Relaxed crystal structures

KAg2Br3 (Immm), relaxed in r2SCAN+rVV10:
{"group": "Immm", "cell": {"a": 4.118, "b": 5.698, "c": 14.477}, "sites": [["K", "2a", 0, 0, 0], ["Ag", "4i", 0, 0, 0.314], ["Br", "2c", 0.5, 0.5, 0], ["Br", "4j", 0.5, 0, 0.185]]}

Ag3I2Br (P-3m1), relaxed in r2SCAN+rVV10:
{"group": "P-3m1", "cell": {"a": 4.235, "c": 10.219}, "sites": [["Br", "1a", 0, 0, 0], ["Ag", "2d", "1/3", "2/3", 0.1552], ["I", "2d", "1/3", "2/3", 0.6742], ["Ag", "1b", 0, 0, 0.5]]}

Ag4I3Br (I4/mmm), relaxed in r2SCAN+rVV10:
{"group": "I4/mmm", "cell": {"a": 5.995, "c": 11.957}, "sites": [["Br", "2a", 0, 0, 0], ["I", "2b", 0, 0, 0.5], ["I", "4d", 0, 0.5, 0.25], ["Ag", "4c", 0, 0.5, 0], ["Ag", "4e", 0, 0, 0.2414]]}

Ag2IBr (Pmmm), relaxed in r2SCAN+rVV10:
{"group": "Pmmm", "cell": {"a": 4.192, "b": 5.91, "c": 12.483}, "sites": [["Br", "1a", 0, 0, 0], ["Ag", "1e", 0, 0.5, 0], ["Br", "2t", 0.5, 0.5, 0.1566], ["Ag", "2s", 0.5, 0, 0.1551], ["I", "2q", 0, 0, 0.3234], ["Ag", "2r", 0, 0.5, 0.3213], ["I", "1h", 0.5, 0.5, 0.5], ["Ag", "1d", 0.5, 0, 0.5]]}

Ag3IBr2 (Pmmm), relaxed in r2SCAN+rVV10:
{"group": "Pmmm", "cell": {"a": 4.156, "b": 5.833, "c": 12.404}, "sites": [["Br", "1a", 0, 0, 0], ["Ag", "1e", 0, 0.5, 0], ["I", "2t", 0.5, 0.5, 0.1717], ["Ag", "2s", 0.5, 0, 0.1681], ["Br", "2q", 0, 0, 0.3393], ["Ag", "2r", 0, 0.5, 0.3435], ["Br", "1h", 0.5, 0.5, 0.5], ["Ag", "1d", 0.5, 0, 0.5]]}

Ag3I2Br (Pmmm), relaxed in r2SCAN+rVV10:
{"group": "Pmmm", "cell": {"a": 4.229, "b": 5.942, "c": 12.664}, "sites": [["I", "1a", 0, 0, 0], ["Ag", "1e", 0, 0.5, 0], ["Br", "2t", 0.5, 0.5, 0.1621], ["Ag", "2s", 0.5, 0, 0.1654], ["I", "2q", 0, 0, 0.3289], ["Ag", "2r", 0, 0.5, 0.3228], ["I", "1h", 0.5, 0.5, 0.5], ["Ag", "1d", 0.5, 0, 0.5]]}

Ag5I4Br (Immm), relaxed in r2SCAN+rVV10:
{"group": "Immm", "cell": {"a": 4.258, "b": 5.999, "c": 21.183}, "sites": [["Br", "2a", 0, 0, 0], ["I", "4i", 0, 0, 0.1967], ["I", "4i", 0, 0, 0.4017], ["Ag", "2d", 0.5, 0, 0.5], ["Ag", "4j", 0.5, 0, 0.0933], ["Ag", "4j", 0.5, 0, 0.2978]]}
